Relaxed surfaces of IrAl15Ti8O40 (Pm)

Miller indices refer to the conventional cell with roughly a = 9.4 Å, b = 7.2 Å, c = 9.7 Å, beta = 90.1°. A slab's termination, or an adsorbate's site, needn't be the most stable one. Unless it was free, the lattice is the bulk crystal's, which may come from another functional.

A (101) slab (30 Al, 2 Ir, 80 O and 16 Ti atoms), relaxed in r2SCAN with the first 46 atoms held:
128
Lattice="7.2549 0 0 0 13.4803 0 0 0 28.2382" pbc="T T F"
O 0 1.888 11.61
O 3.627 1.901 11.599
O 1.837 13.161 11.888
O 5.418 13.161 11.888
Al 0 7.507 12.14
Al 3.627 7.475 12.167
O 1.807 7.71 12.508
O 5.448 7.71 12.508
O 3.627 9.437 12.474
O 0 9.466 12.471
Al 1.816 9.681 12.838
Al 5.439 9.681 12.838
O 0 3.996 13.072
O 3.627 3.97 13.092
O 1.809 1.799 13.338
O 5.446 1.799 13.338
Al 3.627 2.148 13.604
Al 0 2.163 13.595
O 1.845 11.306 13.68
O 5.41 11.306 13.68
Ti 1.84 13.139 13.712
Ti 5.415 13.139 13.712
O 0 0.21 14.137
O 0 6.744 14.067
O 3.627 6.755 14.066
O 3.627 0.252 14.172
Ti 1.812 7.257 14.602
Ti 5.443 7.257 14.602
O 1.815 9.085 14.637
O 5.44 9.085 14.637
Al 0 4.782 14.731
Al 3.627 4.766 14.734
O 1.814 5.159 14.975
O 5.441 5.159 14.975
O 0 2.966 15.248
O 3.627 2.942 15.268
Al 1.853 10.695 15.48
Al 5.402 10.695 15.48
O 0 10.895 15.769
O 1.965 12.647 15.82
O 5.29 12.647 15.82
O 3.627 10.842 15.917
Ir 0 12.931 16.12
Al 3.627 12.965 16.327
O 1.811 7.262 16.436
O 5.444 7.262 16.436
O 0 0.226 7.486
O 3.627 0.221 7.485
O 1.825 2.61 7.747
O 5.43 2.61 7.747
Ti 1.815 0.857 7.948
Ti 5.44 0.857 7.948
Al 0 11.938 8.233
Al 3.627 11.934 8.233
O 1.814 12.145 8.278
O 5.441 12.145 8.278
O 0 10.137 8.437
O 3.627 10.127 8.453
Al 1.859 3.992 8.865
Al 5.396 3.992 8.865
O 0 4.216 8.98
O 2.004 5.867 8.977
O 5.251 5.867 8.977
O 3.627 4.03 9.24
Ir 0 6.212 9.404
Al 3.627 6.325 9.604
O 1.809 0.777 9.74
O 5.446 0.777 9.74
O 0 12.115 10.081
O 3.627 12.111 10.073
Ti 0 9.864 10.168
Ti 3.627 9.851 10.179
O 0 8.043 10.284
O 3.627 7.986 10.272
Al 1.817 12.337 10.283
Al 5.438 12.337 10.283
O 1.777 3.458 10.742
O 5.478 3.458 10.742
O 1.826 10.407 10.795
O 5.429 10.407 10.795
Ti 3.627 3.932 11.254
Ti 0 3.959 11.263
O 0 5.824 11.322
O 3.627 5.784 11.338
Al 1.811 1.497 11.4
Al 5.444 1.497 11.4
O 0 5.077 16.681
O 3.627 5.066 16.677
Al 1.818 5.453 16.913
Al 5.437 5.453 16.913
O 0 1.226 17.041
O 3.627 1.147 17.062
Ti 0 3.034 17.066
Ti 3.627 2.999 17.068
O 1.83 3.51 17.605
O 5.425 3.51 17.605
O 1.796 10.024 17.582
O 5.459 10.024 17.582
Al 1.813 8.076 18.044
Al 5.442 8.076 18.044
O 0 12.442 18.121
Ti 0 10.562 18.21
Ti 3.627 10.567 18.179
O 3.627 12.444 18.16
O 0 8.302 18.267
O 3.627 8.304 18.255
O 1.816 6.156 18.577
O 5.439 6.156 18.577
Al 0 0.694 18.81
Al 3.627 0.675 18.845
O 0 2.629 19.162
O 3.627 2.597 19.179
O 1.802 0.949 19.36
O 5.453 0.949 19.36
Al 1.814 2.832 19.442
Al 5.441 2.832 19.442
O 0 10.258 19.92
O 3.627 10.252 19.9
O 1.814 8.236 20.072
O 5.441 8.236 20.072
Al 0 8.434 20.11
Al 3.627 8.443 20.102
Ti 1.816 6.019 20.36
Ti 5.439 6.019 20.36
O 1.818 4.255 20.512
O 5.436 4.255 20.512
O 0 6.648 20.827
O 3.627 6.651 20.825

A (10-1) slab (30 Al, 2 Ir, 80 O and 16 Ti atoms), relaxed in r2SCAN with the first 47 atoms held:
128
Lattice="7.2549 0 0 0 13.4381 0 0 0 28.4259" pbc="T T F"
O 0 8.596 11.549
O 1.845 10.695 11.898
O 5.41 10.695 11.898
Al 0 2.932 12.145
Al 3.627 2.929 12.13
O 0 0.966 12.496
O 3.627 0.978 12.484
O 1.814 2.7 12.529
O 5.441 2.7 12.529
Al 1.821 0.734 12.867
Al 5.433 0.734 12.867
O 3.627 6.346 13.084
O 0 6.369 13.098
O 1.965 8.596 13.303
O 5.29 8.596 13.303
Al 3.627 8.099 13.635
Ir 0 8.305 13.595
Ti 1.84 10.718 13.732
Ti 5.415 10.718 13.732
O 1.837 12.542 13.7
O 5.418 12.542 13.7
O 0 3.655 14.087
O 3.627 3.655 14.098
O 0 10.309 14.295
O 3.627 10.276 14.339
Ti 1.812 3.134 14.616
Ti 5.443 3.134 14.616
O 1.811 1.302 14.675
O 5.444 1.302 14.675
Al 0 5.603 14.793
Al 3.627 5.575 14.762
O 1.807 5.241 15.006
O 5.448 5.241 15.006
O 3.627 7.398 15.287
O 0 7.414 15.366
Al 1.812 13.105 15.517
Al 5.443 13.105 15.517
O 1.809 11.156 15.86
O 5.446 11.156 15.86
O 0 12.885 15.898
O 3.627 12.896 15.91
Al 0 10.909 16.232
Al 3.627 10.9 16.217
O 1.815 3.154 16.444
O 5.44 3.154 16.444
O 3.627 5.326 16.732
O 0 5.33 16.76
O 0 10.087 7.497
O 3.627 10.091 7.487
O 1.814 7.688 7.835
O 5.441 7.688 7.835
Ti 1.815 9.459 7.954
Ti 5.44 9.459 7.954
O 1.812 11.68 8.249
O 5.443 11.68 8.249
Al 0 11.885 8.23
Al 3.627 11.884 8.221
O 0 0.262 8.444
O 3.627 0.26 8.427
Al 1.81 6.262 8.903
Al 5.444 6.262 8.903
O 1.814 4.387 8.984
O 5.441 4.387 8.984
O 0 6.043 9.191
O 3.627 6.05 9.196
Al 0 4.108 9.531
Al 3.627 4.101 9.527
O 1.824 9.611 9.733
O 5.431 9.611 9.733
Ti 3.627 0.563 10.146
O 0 11.731 10.075
O 3.627 11.738 10.064
Ti 0 0.569 10.162
O 0 2.428 10.242
O 3.627 2.416 10.223
Al 1.815 11.52 10.289
Al 5.44 11.52 10.289
O 1.815 0.014 10.77
O 5.44 0.014 10.77
O 1.801 6.919 10.754
O 5.454 6.919 10.754
O 0 4.595 11.322
O 3.627 4.576 11.306
Ti 0 6.425 11.282
Ti 3.627 6.422 11.263
Al 1.855 8.899 11.378
Al 5.4 8.899 11.378
O 3.627 8.449 11.532
Al 1.815 4.961 16.975
Al 5.44 4.961 16.975
O 3.627 9.234 17.026
O 0 9.255 17.041
Ti 3.627 7.403 17.111
Ti 0 7.41 17.152
O 1.805 0.424 17.564
O 5.45 0.424 17.564
O 1.827 6.91 17.644
O 5.428 6.91 17.644
Al 1.844 2.389 18.107
Al 5.411 2.389 18.107
O 0 11.424 18.116
O 3.627 11.408 18.068
Ti 3.627 13.258 18.093
Ti 0 13.266 18.167
O 3.627 2.052 18.281
O 0 2.118 18.415
O 1.827 4.244 18.628
O 5.427 4.244 18.628
Al 0 9.761 18.822
Al 3.627 9.755 18.813
O 3.627 7.841 19.175
O 0 7.856 19.182
O 1.819 9.504 19.361
O 5.436 9.504 19.361
Al 1.817 7.646 19.468
Al 5.437 7.646 19.468
O 0 0.103 19.881
O 3.627 13.408 19.853
Al 3.627 1.704 20.105
O 1.985 2.237 20.193
O 5.27 2.237 20.193
Ir 0 2.047 20.392
Ti 1.861 4.493 20.445
Ti 5.394 4.493 20.445
O 1.79 6.251 20.531
O 5.465 6.251 20.531
O 0 3.986 21.031
O 3.627 4.14 21.001
